Relaxed structures from a DFT study of Ni on Ge's site at the 90° Shockley partial in Ge (Fd-3m)

They can include metastable forms and reference structures, such as a clean host or a free molecule. Learned potentials proposed many of the starting structures, and made any amorphous part.

The host after the guest has left (Ge576), relaxed in r2SCAN:
576
Lattice="19.6782 -19.7375 0.0104 21.9969 19.7375 -0.0297 0 0 16.0607" pbc="T T T"
Ge 22.69 -13.559 0.005
Ge 24.969 -12.692 0.01
Ge 18.01 -10.288 0.004
Ge 24.947 -10.249 0.013
Ge 20.336 -9.46 0.009
Ge 20.376 -6.997 0.017
Ge 27.274 -6.994 0.02
Ge 15.734 -6.168 0.004
Ge 22.701 -6.165 0.022
Ge 29.581 -6.209 0.044
Ge 8.615 -6.144 0.002
Ge 15.841 -3.696 0.01
Ge 22.81 -3.706 0.031
Ge 3.831 -2.876 0.004
Ge 18.216 -2.886 0.017
Ge 25.137 -2.869 0.039
Ge 18.529 -0.433 0.026
Ge 25.375 -0.413 0.048
Ge 20.864 0.413 0.018
Ge 7.669 2.919 -0.008
Ge 21.147 2.866 0.022
Ge 28.117 2.863 0.044
Ge 14.356 3.015 0.026
Ge 23.489 3.705 0.029
Ge 16.661 3.754 0.017
Ge 30.609 6.119 0.038
Ge 16.722 6.189 0.016
Ge 23.604 6.166 0.015
Ge 12.161 7.034 -0.012
Ge 19.027 6.996 0.01
Ge 25.942 6.986 0.02
Ge 19.052 9.442 0.002
Ge 12.159 9.455 -0.002
Ge 25.979 9.453 0.001
Ge 14.467 10.226 0.033
Ge 21.353 10.278 -0.007
Ge 28.312 10.267 0.007
Ge 21.32 12.735 -0.023
Ge 28.291 12.744 -0.013
Ge 23.623 13.564 -0.024
Ge 29.629 -3.769 0.08
Ge 31.936 -3.045 0.142
Ge 3.493 -0.413 0.062
Ge 27.704 0.421 0.053
Ge 7.95 0.45 0.063
Ge 30.526 3.634 0.084
Ge 14.452 12.652 0.067
Ge 13.93 0.637 0.286
Ge 32.329 -0.671 0.618
Ge 11.607 0.646 1.31
Ge 34.705 -0.626 1.593
Ge 11.039 2.999 1.846
Ge 12.203 -6.088 1.939
Ge 12.241 -3.581 1.874
Ge 39.279 0.4 1.863
Ge 8.713 7.069 1.945
Ge 21.961 19.306 1.929
Ge 17.009 -16.869 1.972
Ge 19.311 -16.027 1.992
Ge 19.217 -13.569 2.001
Ge 26.121 -13.525 2.001
Ge 14.488 -12.812 1.999
Ge 21.523 -12.739 2.008
Ge 14.496 -10.312 1.999
Ge 21.497 -10.28 2.014
Ge 28.377 -10.247 1.996
Ge 16.836 -9.474 2.015
Ge 30.692 -9.499 2.018
Ge 9.837 -9.442 2.016
Ge 23.802 -9.442 2.022
Ge 30.689 -7.082 2.033
Ge 16.877 -6.992 2.024
Ge 23.835 -6.99 2.029
Ge 9.848 -6.93 2.004
Ge 19.224 -6.177 2.028
Ge 26.145 -6.17 2.027
Ge 5.038 -3.685 2.018
Ge 19.333 -3.71 2.04
Ge 26.237 -3.716 2.043
Ge 35.202 -3.004 1.953
Ge 21.681 -2.878 2.04
Ge 7.36 -2.825 2.034
Ge 14.687 -2.821 1.996
Ge 24.26 0.427 2.05
Ge 4.259 2.888 2.001
Ge 17.719 2.87 2.031
Ge 24.619 2.875 2.046
Ge 34.136 3.504 1.962
Ge 20.039 3.696 2.034
Ge 6.504 3.771 1.976
Ge 13.269 3.893 2.007
Ge 34.141 6.032 1.971
Ge 20.146 6.153 2.019
Ge 27.104 6.16 2.035
Ge 13.296 6.299 2.021
Ge 15.611 7.017 2.025
Ge 22.463 6.993 2.021
Ge 15.619 9.44 2.034
Ge 29.498 9.444 2.02
Ge 22.501 9.454 2.005
Ge 17.909 10.266 2.007
Ge 24.82 10.284 2.006
Ge 17.874 12.709 1.992
Ge 24.799 12.75 1.99
Ge 20.154 13.556 1.979
Ge 27.119 13.584 1.994
Ge 20.053 16.01 1.953
Ge 22.329 16.85 1.959
Ge 32.981 -6.3 2.103
Ge 28.545 -2.906 2.08
Ge 15.185 -0.389 2.097
Ge 21.922 -0.419 2.054
Ge 28.732 -0.438 2.067
Ge 4.67 0.438 2.066
Ge 17.503 0.413 2.06
Ge 31.669 2.74 2.105
Ge 26.997 3.69 2.065
Ge 29.466 6.949 2.059
Ge 32.96 -3.879 2.161
Ge 7.084 -0.353 2.187
Ge 31.044 0.325 2.426
Ge 11.747 -0.359 3.614
Ge 35.743 0.347 3.705
Ge 11.138 -2.768 3.91
Ge 38.16 -0.444 3.856
Ge 1.117 0.421 3.945
Ge 35.47 2.814 3.935
Ge 9.883 3.857 3.865
Ge 9.87 6.28 3.929
Ge 20.496 -16.853 3.999
Ge 22.778 -16.012 4.014
Ge 15.717 -13.592 4
Ge 22.682 -13.561 4.016
Ge 18.039 -12.757 4.01
Ge 24.971 -12.728 4.018
Ge 11.005 -10.309 4.017
Ge 18.02 -10.289 4.017
Ge 24.937 -10.284 4.024
Ge 20.342 -9.464 4.023
Ge 27.231 -9.465 4.012
Ge 13.335 -9.436 4
Ge 20.382 -7.002 4.03
Ge 27.237 -7.037 4.032
Ge 13.355 -6.929 3.982
Ge 29.547 -6.304 4.035
Ge 22.702 -6.168 4.037
Ge 8.688 -6.056 4.023
Ge 15.719 -6.137 4.031
Ge 36.331 -3.764 3.989
Ge 15.797 -3.655 4.045
Ge 22.809 -3.71 4.044
Ge 8.677 -3.534 4.015
Ge 3.801 -2.881 4.008
Ge 3.456 -0.42 3.998
Ge 14.29 2.904 3.993
Ge 21.154 2.867 4.048
Ge 7.617 3.019 4.011
Ge 16.605 3.697 4.033
Ge 37.793 3.675 3.953
Ge 16.7 6.147 4.03
Ge 23.613 6.173 4.032
Ge 32.991 6.916 3.995
Ge 19.008 6.971 4.022
Ge 25.953 7 4.036
Ge 12.158 7.069 4.026
Ge 19.042 9.422 4.008
Ge 12.155 9.487 4.036
Ge 25.998 9.475 4.016
Ge 14.472 10.231 4.044
Ge 21.341 10.269 4.008
Ge 28.337 10.308 4.018
Ge 21.311 12.728 3.987
Ge 28.34 12.801 4
Ge 16.722 13.525 3.997
Ge 23.61 13.559 3.989
Ge 23.506 16.016 3.969
Ge 18.901 16.846 3.956
Ge 29.569 -3.898 4.059
Ge 18.193 -2.871 4.051
Ge 25.131 -2.883 4.05
Ge 18.494 -0.417 4.123
Ge 25.34 -0.424 4.058
Ge 14.041 0.441 4.076
Ge 20.859 0.414 4.098
Ge 27.65 0.387 4.062
Ge 28.146 2.821 4.078
Ge 23.495 3.707 4.053
Ge 30.635 6.079 4.079
Ge 14.46 12.651 4.072
Ge 31.803 -3.014 4.18
Ge 30.595 3.57 4.15
Ge 8.054 0.632 4.288
Ge 31.228 -0.664 4.719
Ge 10.36 0.641 5.34
Ge 28.945 -0.635 5.846
Ge 34.913 -0.455 5.841
Ge 39.358 0.409 5.86
Ge 10.917 2.984 5.874
Ge 22.043 19.319 5.931
Ge 17.011 -16.867 5.994
Ge 19.314 -16.03 6.01
Ge 19.219 -13.569 6.021
Ge 26.117 -13.507 6.041
Ge 14.551 -12.745 6.011
Ge 21.525 -12.742 6.028
Ge 14.529 -10.266 6.006
Ge 21.494 -10.284 6.034
Ge 28.385 -10.255 6.015
Ge 23.799 -9.455 6.033
Ge 9.839 -9.446 6.029
Ge 16.863 -9.449 6.023
Ge 16.899 -6.98 6.028
Ge 23.826 -7.007 6.045
Ge 9.848 -6.939 6.027
Ge 19.244 -6.169 6.039
Ge 26.132 -6.199 6.043
Ge 12.197 -6.095 6.007
Ge 5.018 -3.701 6.008
Ge 19.358 -3.707 6.047
Ge 12.227 -3.591 5.986
Ge 35.181 -2.925 5.982
Ge 7.322 -2.82 6.007
Ge 4.493 0.434 6.032
Ge 4.26 2.902 6.012
Ge 17.699 2.863 6.048
Ge 13.227 3.742 6.009
Ge 20.028 3.691 6.047
Ge 34.311 3.662 5.993
Ge 6.512 3.795 6.038
Ge 34.229 6.139 5.996
Ge 13.263 6.188 6.02
Ge 20.14 6.15 6.033
Ge 27.109 6.159 6.045
Ge 8.728 7.05 5.965
Ge 15.575 6.974 6.034
Ge 22.459 6.988 6.034
Ge 15.602 9.41 6.042
Ge 22.498 9.449 6.016
Ge 29.498 9.452 6.028
Ge 17.9 10.238 6.009
Ge 24.816 10.278 6.018
Ge 17.88 12.681 5.985
Ge 24.791 12.743 5.998
Ge 20.156 13.552 5.99
Ge 27.108 13.573 6
Ge 20.068 16.01 5.967
Ge 22.346 16.854 5.975
Ge 30.686 -9.459 6.051
Ge 30.687 -7.037 6.064
Ge 32.992 -6.279 6.081
Ge 32.97 -3.858 6.127
Ge 26.198 -3.762 6.061
Ge 28.501 -3.016 6.052
Ge 21.708 -2.874 6.059
Ge 14.641 -2.82 6.078
Ge 6.8 -0.382 6.107
Ge 22.009 -0.423 6.089
Ge 17.323 0.42 6.13
Ge 24.353 0.42 6.102
Ge 31.988 2.802 6.13
Ge 24.638 2.876 6.061
Ge 27.009 3.688 6.068
Ge 29.465 6.961 6.058
Ge 14.896 -0.352 6.221
Ge 32.651 0.392 6.364
Ge 10.224 -0.389 7.618
Ge 36.084 0.382 7.801
Ge 36.355 -3.816 7.949
Ge 10.855 -2.802 7.914
Ge 38.377 -0.44 7.907
Ge 9.883 3.844 7.916
Ge 20.499 -16.853 8.022
Ge 22.78 -16.013 8.031
Ge 15.735 -13.566 8.024
Ge 22.693 -13.555 8.036
Ge 18.054 -12.736 8.033
Ge 24.973 -12.687 8.041
Ge 11.011 -10.296 8.038
Ge 18.027 -10.268 8.038
Ge 24.953 -10.243 8.045
Ge 13.349 -9.456 8.017
Ge 20.351 -9.447 8.043
Ge 27.255 -9.423 8.025
Ge 13.385 -6.967 7.999
Ge 27.285 -6.981 8.05
Ge 15.741 -6.161 8.038
Ge 8.615 -6.142 8.031
Ge 8.531 -3.665 8.019
Ge 15.846 -3.692 8.045
Ge 3.834 -2.871 8.03
Ge 25.597 -0.427 8.047
Ge 28.06 0.345 8.002
Ge 1.145 0.421 8.01
Ge 28.227 2.82 8.032
Ge 35.528 2.813 7.993
Ge 7.665 2.921 8.021
Ge 37.827 3.704 7.993
Ge 16.654 3.756 8.049
Ge 30.656 6.089 8.047
Ge 16.719 6.19 8.045
Ge 23.606 6.165 8.044
Ge 9.86 6.267 7.975
Ge 33.003 6.935 8.006
Ge 12.158 7.044 8.022
Ge 19.024 6.996 8.035
Ge 25.944 6.983 8.045
Ge 19.053 9.441 8.02
Ge 12.157 9.468 8.035
Ge 25.98 9.452 8.029
Ge 14.469 10.231 8.047
Ge 21.352 10.28 8.02
Ge 28.312 10.272 8.03
Ge 21.323 12.736 8
Ge 28.29 12.748 8.013
Ge 16.739 13.487 7.983
Ge 23.624 13.569 8.004
Ge 23.531 16.028 7.988
Ge 18.917 16.829 7.97
Ge 20.39 -6.984 8.053
Ge 22.718 -6.156 8.058
Ge 29.594 -6.181 8.073
Ge 22.834 -3.694 8.071
Ge 29.645 -3.735 8.09
Ge 18.223 -2.882 8.055
Ge 25.173 -2.866 8.075
Ge 3.505 -0.408 8.082
Ge 18.542 -0.431 8.072
Ge 20.885 0.412 8.074
Ge 7.94 0.451 8.089
Ge 21.152 2.866 8.056
Ge 14.351 3.014 8.058
Ge 30.639 3.583 8.083
Ge 23.495 3.702 8.06
Ge 14.457 12.656 8.064
Ge 31.965 -2.996 8.176
Ge 13.919 0.636 8.317
Ge 32.574 -0.647 8.609
Ge 11.597 0.647 9.34
Ge 34.884 -0.666 9.622
Ge 12.238 -3.579 9.905
Ge 39.417 0.421 9.928
Ge 11.035 2.999 9.876
Ge 17.04 -16.859 10.022
Ge 19.334 -16.013 10.035
Ge 19.232 -13.555 10.039
Ge 26.123 -13.519 10.034
Ge 14.509 -12.793 10.034
Ge 21.537 -12.726 10.043
Ge 14.507 -10.297 10.033
Ge 21.511 -10.267 10.048
Ge 28.381 -10.236 10.03
Ge 16.846 -9.463 10.048
Ge 9.838 -9.437 10.046
Ge 9.847 -6.926 10.035
Ge 12.202 -6.085 9.97
Ge 5.036 -3.683 10.048
Ge 35.271 -3.054 9.977
Ge 14.684 -2.821 10.026
Ge 4.26 2.892 10.034
Ge 34.192 3.54 10.005
Ge 27.041 3.659 10.045
Ge 6.505 3.775 10.008
Ge 13.265 3.894 10.037
Ge 27.121 6.14 10.039
Ge 34.169 6.058 10.008
Ge 20.143 6.159 10.046
Ge 22.461 6.995 10.046
Ge 8.714 7.077 9.978
Ge 29.501 9.443 10.033
Ge 22.5 9.456 10.032
Ge 17.913 10.254 10.026
Ge 24.819 10.286 10.031
Ge 17.887 12.69 10
Ge 24.797 12.752 10.018
Ge 20.165 13.546 10.007
Ge 27.117 13.586 10.022
Ge 20.071 15.996 9.98
Ge 22.344 16.847 9.991
Ge 22.05 19.311 9.979
Ge 30.69 -9.473 10.056
Ge 23.817 -9.426 10.055
Ge 16.887 -6.983 10.058
Ge 23.86 -6.972 10.064
Ge 30.695 -7.047 10.075
Ge 33.006 -6.323 10.107
Ge 19.235 -6.168 10.062
Ge 26.176 -6.145 10.064
Ge 19.35 -3.701 10.074
Ge 26.288 -3.688 10.085
Ge 21.706 -2.87 10.076
Ge 28.613 -2.874 10.118
Ge 7.358 -2.824 10.064
Ge 15.177 -0.388 10.125
Ge 22.022 -0.418 10.075
Ge 4.667 0.439 10.099
Ge 17.492 0.418 10.088
Ge 24.42 0.408 10.057
Ge 17.716 2.874 10.06
Ge 24.659 2.868 10.054
Ge 20.037 3.702 10.06
Ge 13.294 6.299 10.05
Ge 29.477 6.946 10.053
Ge 15.607 7.021 10.052
Ge 15.617 9.445 10.055
Ge 33.023 -3.915 10.153
Ge 7.082 -0.353 10.217
Ge 29.018 -0.432 10.168
Ge 31.756 2.779 10.155
Ge 31.402 0.336 10.478
Ge 11.741 -0.359 11.643
Ge 35.875 0.322 11.696
Ge 11.134 -2.768 11.94
Ge 38.253 -0.445 11.871
Ge 9.882 3.856 11.896
Ge 20.511 -16.848 12.041
Ge 15.714 -13.601 12.037
Ge 18.038 -12.757 12.046
Ge 11.005 -10.306 12.049
Ge 13.333 -9.436 12.032
Ge 27.254 -9.425 12.047
Ge 13.355 -6.929 12.014
Ge 36.384 -3.843 11.996
Ge 8.673 -3.533 12.046
Ge 3.803 -2.884 12.045
Ge 3.474 -0.421 12.048
Ge 1.147 0.426 12.01
Ge 35.467 2.771 11.982
Ge 14.289 2.905 12.021
Ge 7.616 3.018 12.043
Ge 37.786 3.666 11.997
Ge 23.616 6.17 12.049
Ge 9.87 6.279 11.959
Ge 32.984 6.921 12.021
Ge 25.959 6.99 12.044
Ge 19.041 9.425 12.039
Ge 25.999 9.468 12.034
Ge 21.342 10.266 12.039
Ge 28.337 10.302 12.037
Ge 21.312 12.722 12.022
Ge 28.338 12.798 12.026
Ge 16.75 13.468 12.017
Ge 23.612 13.555 12.022
Ge 23.508 16.011 12.006
Ge 18.927 16.834 11.982
Ge 22.79 -16.002 12.052
Ge 22.694 -13.548 12.051
Ge 24.983 -12.709 12.052
Ge 18.022 -10.289 12.05
Ge 24.959 -10.258 12.058
Ge 20.347 -9.458 12.055
Ge 20.393 -6.995 12.062
Ge 27.284 -6.984 12.072
Ge 22.719 -6.154 12.069
Ge 29.594 -6.203 12.088
Ge 8.685 -6.055 12.053
Ge 15.718 -6.136 12.061
Ge 29.659 -3.761 12.124
Ge 15.796 -3.654 12.073
Ge 22.841 -3.696 12.079
Ge 18.193 -2.868 12.076
Ge 25.175 -2.859 12.089
Ge 18.504 -0.415 12.133
Ge 25.489 -0.409 12.106
Ge 14.034 0.442 12.104
Ge 20.877 0.414 12.09
Ge 27.857 0.414 12.142
Ge 21.162 2.87 12.064
Ge 28.156 2.865 12.094
Ge 30.558 3.637 12.138
Ge 16.603 3.703 12.061
Ge 23.508 3.703 12.057
Ge 30.624 6.121 12.087
Ge 16.698 6.155 12.059
Ge 19.008 6.975 12.052
Ge 12.158 7.069 12.055
Ge 12.156 9.487 12.064
Ge 14.475 10.224 12.072
Ge 14.469 12.641 12.096
Ge 31.971 -3.039 12.189
Ge 8.049 0.63 12.323
Ge 32.418 -0.662 12.6
Ge 10.358 0.64 13.372
Ge 34.78 -0.653 13.606
Ge 39.345 0.4 13.912
Ge 10.918 2.982 13.904
Ge 17.009 -16.876 14.028
Ge 19.312 -16.03 14.045
Ge 14.493 -12.806 14.039
Ge 14.499 -10.308 14.035
Ge 28.385 -10.258 14.045
Ge 12.195 -6.095 14.037
Ge 5.018 -3.707 14.043
Ge 12.226 -3.592 14.015
Ge 35.237 -3.034 13.981
Ge 7.321 -2.822 14.041
Ge 4.266 2.901 14.048
Ge 34.158 3.518 14.013
Ge 13.229 3.739 14.038
Ge 34.151 6.042 14.019
Ge 13.265 6.184 14.047
Ge 8.728 7.047 13.994
Ge 22.499 9.445 14.046
Ge 17.902 10.231 14.05
Ge 24.82 10.27 14.044
Ge 17.882 12.671 14.033
Ge 24.791 12.736 14.029
Ge 20.156 13.547 14.027
Ge 27.109 13.565 14.032
Ge 20.065 16.004 14.005
Ge 22.343 16.849 14.013
Ge 22.035 19.315 13.982
Ge 19.22 -13.569 14.054
Ge 26.119 -13.508 14.072
Ge 21.527 -12.735 14.06
Ge 21.503 -10.275 14.064
Ge 16.84 -9.476 14.053
Ge 30.683 -9.466 14.078
Ge 9.834 -9.446 14.058
Ge 23.811 -9.434 14.064
Ge 16.886 -6.998 14.056
Ge 23.851 -6.978 14.076
Ge 30.688 -7.046 14.097
Ge 9.845 -6.94 14.057
Ge 33.001 -6.332 14.129
Ge 19.232 -6.179 14.065
Ge 26.164 -6.146 14.079
Ge 19.35 -3.715 14.07
Ge 26.27 -3.691 14.101
Ge 21.7 -2.876 14.078
Ge 28.594 -2.881 14.132
Ge 14.639 -2.82 14.105
Ge 6.804 -0.384 14.15
Ge 21.991 -0.422 14.084
Ge 4.5 0.433 14.08
Ge 17.324 0.422 14.143
Ge 24.324 0.429 14.081
Ge 17.703 2.866 14.072
Ge 24.623 2.883 14.08
Ge 20.034 3.692 14.068
Ge 26.986 3.707 14.087
Ge 6.515 3.795 14.071
Ge 20.142 6.153 14.061
Ge 27.097 6.173 14.069
Ge 15.575 6.976 14.068
Ge 22.464 6.983 14.059
Ge 29.452 6.975 14.083
Ge 15.6 9.414 14.079
Ge 29.491 9.46 14.055
Ge 33.01 -3.929 14.179
Ge 14.897 -0.351 14.243
Ge 28.928 -0.431 14.206
Ge 31.713 2.758 14.165
Ge 31.319 0.314 14.527
Ge 10.231 -0.39 15.651
Ge 35.802 0.318 15.708
Ge 10.857 -2.803 15.945
Ge 38.192 -0.45 15.877
Ge 9.886 3.841 15.946
Ge 15.7 -13.6 16.048
Ge 13.337 -9.468 16.045
Ge 13.379 -6.976 16.026
Ge 36.342 -3.82 16.016
Ge 35.445 2.771 15.991
Ge 37.77 3.665 16.007
Ge 9.862 6.263 16.004
Ge 32.972 6.914 16.035
Ge 16.73 13.484 16.032
Ge 23.526 16.024 16.023
Ge 18.895 16.836 15.999
Ge 20.497 -16.857 16.052
Ge 22.778 -16.017 16.062
Ge 18.026 -12.758 16.058
Ge 11.001 -10.311 16.064
Ge 27.248 -9.433 16.052
Ge 8.533 -3.667 16.051
Ge 1.126 0.415 16.055
